Relaxed crystal structures

Pb3TeO6 (C2/m), relaxed in r2SCAN:
{"group": "C2/m", "cell": {"a": 10.012, "b": 5.821, "c": 6.36, "beta": 122.33}, "sites": [["Pb", "2a", 0, 0, 0], ["Pb", "4i", 0.239, 0, 0.7016], ["Te", "2d", 0, 0.5, 0.5], ["O", "4i", 0.2934, 0, 0.2057], ["O", "8j", 0.0704, 0.2641, 0.3604]]}

Pb2O(TeO3) (C2/m), relaxed in r2SCAN:
{"group": "C2/m", "cell": {"a": 13.581, "b": 5.844, "c": 7.38, "beta": 107.61}, "sites": [["Pb", "4i", 0.1465, 0, 0.0782], ["Pb", "4i", 0.4992, 0, 0.2377], ["Te", "4i", 0.1682, 0, 0.6298], ["O", "4i", 0.3077, 0, 0.6579], ["O", "8j", 0.1584, 0.2291, 0.8018], ["O", "4g", 0, 0.2534, 0]]}

Pb2CdTeO6 (P21/c), relaxed in r2SCAN:
{"group": "P2_1/n", "cell": {"a": 5.802, "b": 5.869, "c": 8.262, "beta": 89.8}, "sites": [["Cd", "2c", 0, 0.5, 0], ["Te", "2b", 0.5, 0, 0], ["Pb", "4e", 0.9955, 0.032, 0.2487], ["O", "4e", 0.0755, 0.4778, 0.2715], ["O", "4e", 0.6856, 0.2677, 0.0408], ["O", "4e", 0.2315, 0.1896, 0.9651]]}

CaPb2TeO6 (R-3), relaxed in HSE06:
{"group": "R-3", "cell": {"a": 6.002, "c": 13.836}, "sites": [["Ca", "3a", 0, 0, 0], ["Pb", "6c", 0, 0, 0.2659], ["Te", "3b", 0, 0, 0.5], ["O", "18f", 0.0475, 0.4558, 0.25]]}

CaPb2TeO6 (C2/c), relaxed in r2SCAN:
{"group": "C2/c", "cell": {"a": 10.239, "b": 5.748, "c": 12.105, "beta": 126.1}, "sites": [["Te", "4a", 0, 0, 0], ["Ca", "4e", 0, 0.5071, 0.25], ["Pb", "8f", 0.2674, 1.0322, 0.3834], ["O", "8f", 0.2276, -0.0024, 0.1474], ["O", "8f", 0.9541, 0.2116, 0.0977], ["O", "8f", -0.0243, 0.7298, 0.0814]]}
